Relaxed surfaces of Ge2Y7Na3S8 (P1)

Miller indices refer to the conventional cell with roughly a = 6.9 Å, b = 6.9 Å, c = 11.3 Å, alpha = 65.7°, beta = 65.8°, gamma = 80.1°. A slab's termination, or an adsorbate's site, needn't be the most stable one. Unless it was free, the lattice is the bulk crystal's, which may come from another functional.

A (210) slab (8 Ge, 12 Na, 32 S and 28 Y atoms), relaxed in r2SCAN with the first 40 atoms held:
80
Lattice="11.389 0 0 -2.8468 14.1624 0 0 0 24.0908" pbc="T T F"
S 8.503 0.089 10.543
S -0.045 8.526 10.498
Na 0.062 0.082 10.605
Y 2.935 2.836 10.554
S 5.754 2.771 10.573
S 0.025 2.926 10.634
Y 8.542 2.878 10.595
S 2.815 5.634 10.623
Na 5.742 5.706 10.588
Na 2.911 8.487 10.648
S 5.831 8.587 10.574
Y 8.577 8.566 10.604
Y 0.08 11.366 10.595
Y 5.727 11.383 10.624
Y 2.885 14.128 10.623
S 2.986 0.051 10.744
S 8.698 5.718 10.691
Y 0.06 5.769 10.681
Ge 2.892 11.375 10.656
Ge 8.617 11.373 10.658
S 2.819 2.855 13.347
Na 8.606 0.036 13.436
S 8.695 2.917 13.423
Y 2.944 5.696 13.443
S 8.52 8.581 13.391
Y 2.952 11.327 13.402
S 5.771 11.262 13.421
Y 8.559 11.37 13.443
S 0.173 0.048 13.539
Y 2.924 0.098 13.529
Na 5.775 2.817 13.496
Y 0.052 2.895 13.453
Ge 0.092 5.703 13.506
Ge 5.757 5.704 13.505
Y 8.591 5.713 13.473
Y 5.75 8.458 13.471
Na 0.079 8.574 13.454
S 0.043 11.418 13.482
S 2.833 14.125 13.471
S 3.003 8.543 13.593
S 11.292 0 7.599
S 2.879 8.444 7.626
Ge 2.88 2.924 7.724
S 5.622 5.857 7.689
Na 2.848 11.431 7.744
S 5.857 0.136 7.808
Ge 8.613 2.875 7.759
Na 8.54 5.749 7.771
S 8.548 8.622 7.788
S -0.083 11.192 7.755
S 5.847 11.294 7.763
Na 0.072 14.147 7.752
Y 8.563 0.102 7.87
Y 0.048 2.792 7.881
Y 5.756 2.881 7.865
Y 2.909 5.674 7.933
S 0.137 5.81 7.853
Y 0.12 8.521 7.889
Y 8.595 11.452 7.929
Y 5.646 8.511 7.953
Y 5.813 0.089 16.217
Y 8.587 2.793 16.166
S -0.016 2.957 16.224
Y 5.777 5.637 16.189
Y 0.062 5.731 16.205
Y 2.917 8.561 16.216
S 2.828 11.28 16.2
Y 0.052 11.368 16.185
S 8.739 11.379 16.173
Y 0.053 0.015 16.256
Na 2.984 2.882 16.341
S 8.639 5.643 16.31
S 2.9 5.8 16.31
S 5.627 8.41 16.303
Na 8.606 8.554 16.322
Na 5.825 11.328 16.409
Ge 0.104 14.132 16.41
S 5.893 2.915 16.456
Ge 8.627 0.077 16.602
S 0.231 8.507 16.55

A (114) slab (8 Ge, 12 Na, 32 S and 28 Y atoms), relaxed in r2SCAN with the first 40 atoms held:
80
Lattice="8.9567 0 0 0.0316 18.0151 0 0 0 24.042" pbc="T T F"
S 6.159 0.9 10.503
Y 3.498 1.737 10.542
S 2.66 8.129 10.497
S 0.892 11.595 10.51
Y 7.059 3.537 10.577
Ge 4.38 4.379 10.616
Na 1.675 5.342 10.604
S 7.926 6.22 10.567
Y 5.216 7.079 10.601
Y 8.893 8.941 10.622
Y 3.567 10.77 10.63
Na 7.135 12.478 10.605
Ge 4.395 13.389 10.586
Y 1.795 14.296 10.579
S 8.109 15.236 10.601
Na 5.32 16.155 10.589
Y 8.883 17.926 10.574
S 0.774 2.549 10.698
S 6.146 9.704 10.679
S 2.593 17.083 10.679
S 7.125 3.609 13.344
S 3.434 1.7 13.414
Y 0.724 2.559 13.448
S 5.357 7.075 13.357
Ge 8.86 8.869 13.434
Y 6.26 9.776 13.427
S 3.617 10.716 13.449
Na 0.829 11.635 13.437
Y 4.392 13.406 13.421
S 1.698 14.396 13.351
Y 7.994 15.232 13.389
Y 2.599 17.032 13.424
Na 6.14 0.822 13.451
Y 4.401 4.421 13.469
S 1.654 5.184 13.527
Y 8.032 6.25 13.477
Na 2.644 7.958 13.452
S 7.058 12.563 13.526
S 5.271 16.044 13.545
Ge 8.877 17.874 13.463
S 1.726 5.436 7.574
S 7.136 12.662 7.572
S 5.369 16.054 7.615
Na 0.816 2.608 7.705
Ge 8.898 8.879 7.697
Na 6.177 9.896 7.739
Na 2.656 17.016 7.724
Ge 8.817 17.872 7.723
Y 6.209 0.7 7.823
S 3.642 1.782 7.816
S 6.974 3.628 7.77
S 5.244 7.01 7.805
Y 2.58 8.055 7.831
S 3.438 10.762 7.774
S 1.717 14.155 7.79
Y 4.317 4.402 7.892
Y 8.052 6.242 7.861
Y 0.725 11.584 7.85
Y 4.485 13.456 7.893
Y 8.004 15.27 7.888
Y 3.441 10.702 16.142
Y 3.582 1.726 16.162
S 0.857 2.494 16.243
Y 1.794 5.337 16.195
S 8.155 6.243 16.216
Y 8.892 8.876 16.16
S 6.189 9.859 16.214
Y 7.089 12.495 16.18
S 7.927 15.217 16.203
Y 5.228 16.014 16.211
S 2.62 17.116 16.228
Y 8.825 17.905 16.159
Na 7.096 3.47 16.345
Ge 4.335 4.321 16.296
Na 5.283 7.088 16.317
Na 1.683 14.222 16.321
Ge 4.44 13.32 16.397
S 6.136 0.555 16.522
S 2.508 8.071 16.478
S 0.745 11.465 16.467

A (010) slab (4 Ge, 6 Na, 16 S and 14 Y atoms), relaxed in r2SCAN with the first 16 atoms held:
40
Lattice="6.9794 0 0 2.2774 10.3731 0 0 0 26.8582" pbc="T T F"
S 2.438 1.096 11.494
Y 1.201 3.689 11.52
Y 5.814 8.773 11.54
S 6.967 6.201 11.606
S 3.588 4.603 12.74
Y 4.737 2.109 12.772
S 8.054 9.915 12.761
Na 2.402 7.272 12.862
Na 1.28 0.532 14.03
S 6.994 3.195 13.996
Y 5.866 5.725 14.142
S 4.865 8.287 14.119
Na 2.397 4.161 15.328
Y 7.132 9.382 15.313
S 3.707 1.509 15.363
S 8.168 6.827 15.409
S 1.493 0.463 7.728
Na 7.171 3.367 7.705
S 5.812 5.927 7.68
Y 4.902 8.374 7.946
Na 8.157 6.684 8.972
Y 3.509 1.611 9.091
S 2.451 4.066 9.129
S 6.994 9.481 9.1
Y 0.103 0.015 10.104
Y 4.731 5.233 10.082
Ge 5.905 2.593 10.238
Ge 3.57 7.838 10.251
Ge 0.156 0.021 16.705
Y 5.943 2.656 16.73
Ge 4.814 5.239 16.724
Y 3.584 7.754 16.717
Y 2.492 1.199 17.687
Y 7.185 6.159 17.771
S 5.884 8.852 17.806
S 1.211 3.595 17.947
Y 8.031 9.792 18.953
S 4.628 1.843 19.161
Na 3.467 4.613 19.186
S 2.172 7.369 19.172
